Relaxed crystal structures

Hg2TeSe (P-4m2), relaxed in r2SCAN+rVV10:
{"group": "P-4m2", "cell": {"a": 4.49, "c": 6.312}, "sites": [["Hg", "2g", 0, 0.5, 0.2343], ["Se", "1a", 0, 0, 0], ["Te", "1c", 0.5, 0.5, 0.5]]}

Bi2TeSe (P3m1), relaxed in r2SCAN+rVV10:
{"group": "P3m1", "cell": {"a": 4.314, "c": 24.151}, "sites": [["Te", "1a", 0, 0, 0], ["Bi", "1b", "1/3", "2/3", 0.072], ["Se", "1c", "2/3", "1/3", 0.1496], ["Bi", "1a", 0, 0, 0.2244], ["Te", "1b", "1/3", "2/3", 0.2977], ["Bi", "1c", "2/3", "1/3", 0.4125], ["Bi", "1a", 0, 0, 0.4829], ["Te", "1b", "1/3", "2/3", 0.5972], ["Bi", "1c", "2/3", "1/3", 0.6703], ["Se", "1a", 0, 0, 0.7459], ["Bi", "1b", "1/3", "2/3", 0.8222], ["Se", "1c", "2/3", "1/3", 0.8827]]}

Sb2TeSe (P3m1), relaxed in r2SCAN+rVV10:
{"group": "P3m1", "cell": {"a": 4.185, "c": 23.915}, "sites": [["Te", "1a", 0, 0, 0], ["Sb", "1b", "1/3", "2/3", 0.0722], ["Se", "1c", "2/3", "1/3", 0.1481], ["Sb", "1a", 0, 0, 0.222], ["Te", "1b", "1/3", "2/3", 0.2951], ["Sb", "1c", "2/3", "1/3", 0.4127], ["Sb", "1a", 0, 0, 0.4785], ["Te", "1b", "1/3", "2/3", 0.5956], ["Sb", "1c", "2/3", "1/3", 0.6687], ["Se", "1a", 0, 0, 0.7435], ["Sb", "1b", "1/3", "2/3", 0.8185], ["Se", "1c", "2/3", "1/3", 0.8795]]}

Sc2CSe (R-3m), relaxed in r2SCAN+rVV10:
{"group": "R-3m", "cell": {"a": 3.499, "c": 18.331}, "sites": [["C", "3a", 0, 0, 0], ["Se", "3b", 0, 0, 0.5], ["Sc", "6c", 0, 0, 0.2674]]}

Zr2CSe (P63/mmc), relaxed in r2SCAN+rVV10:
{"group": "P6_3/mmc", "cell": {"a": 3.473, "c": 12.543}, "sites": [["Zr", "4f", "1/3", "2/3", 0.0958], ["Se", "2d", "1/3", "2/3", 0.75], ["C", "2a", 0, 0, 0]]}

Y2CSe (R-3m), relaxed in r2SCAN+rVV10:
{"group": "R-3m", "cell": {"a": 3.759, "c": 19.635}, "sites": [["C", "3a", 0, 0, 0], ["Se", "3b", 0, 0, 0.5], ["Y", "6c", 0, 0, 0.2656]]}

Lu2CSe (R-3m), relaxed in r2SCAN+rVV10:
{"group": "R-3m", "cell": {"a": 3.642, "c": 19.092}, "sites": [["C", "3a", 0, 0, 0], ["Se", "3b", 0, 0, 0.5], ["Lu", "6c", 0, 0, 0.2666]]}

Lu2CSe (P63/mmc), relaxed in r2SCAN+rVV10:
{"group": "P6_3/mmc", "cell": {"a": 3.64, "c": 12.806}, "sites": [["Lu", "4f", "1/3", "2/3", 0.0993], ["Se", "2d", "1/3", "2/3", 0.75], ["C", "2a", 0, 0, 0]]}

Bi2SeS (P3m1), relaxed in r2SCAN+rVV10:
{"group": "P3m1", "cell": {"a": 4.148, "c": 23.205}, "sites": [["Se", "1a", 0, 0, 0], ["Bi", "1b", "1/3", "2/3", 0.0662], ["S", "1c", "2/3", "1/3", 0.1447], ["Bi", "1a", 0, 0, 0.22], ["Se", "1b", "1/3", "2/3", 0.288], ["Bi", "1c", "2/3", "1/3", 0.406], ["Bi", "1a", 0, 0, 0.4839], ["Se", "1b", "1/3", "2/3", 0.6023], ["Bi", "1c", "2/3", "1/3", 0.6702], ["S", "1a", 0, 0, 0.7458], ["Bi", "1b", "1/3", "2/3", 0.8237], ["S", "1c", "2/3", "1/3", 0.8818]]}

Sb2SeS (P3m1), relaxed in r2SCAN+rVV10:
{"group": "P3m1", "cell": {"a": 4.013, "c": 23.129}, "sites": [["Se", "1a", 0, 0, 0], ["Sb", "1b", "1/3", "2/3", 0.0667], ["S", "1c", "2/3", "1/3", 0.1428], ["Sb", "1a", 0, 0, 0.2173], ["Se", "1b", "1/3", "2/3", 0.285], ["Sb", "1c", "2/3", "1/3", 0.4087], ["Sb", "1a", 0, 0, 0.4795], ["Se", "1b", "1/3", "2/3", 0.6024], ["Sb", "1c", "2/3", "1/3", 0.6701], ["S", "1a", 0, 0, 0.7451], ["Sb", "1b", "1/3", "2/3", 0.8208], ["S", "1c", "2/3", "1/3", 0.8795]]}
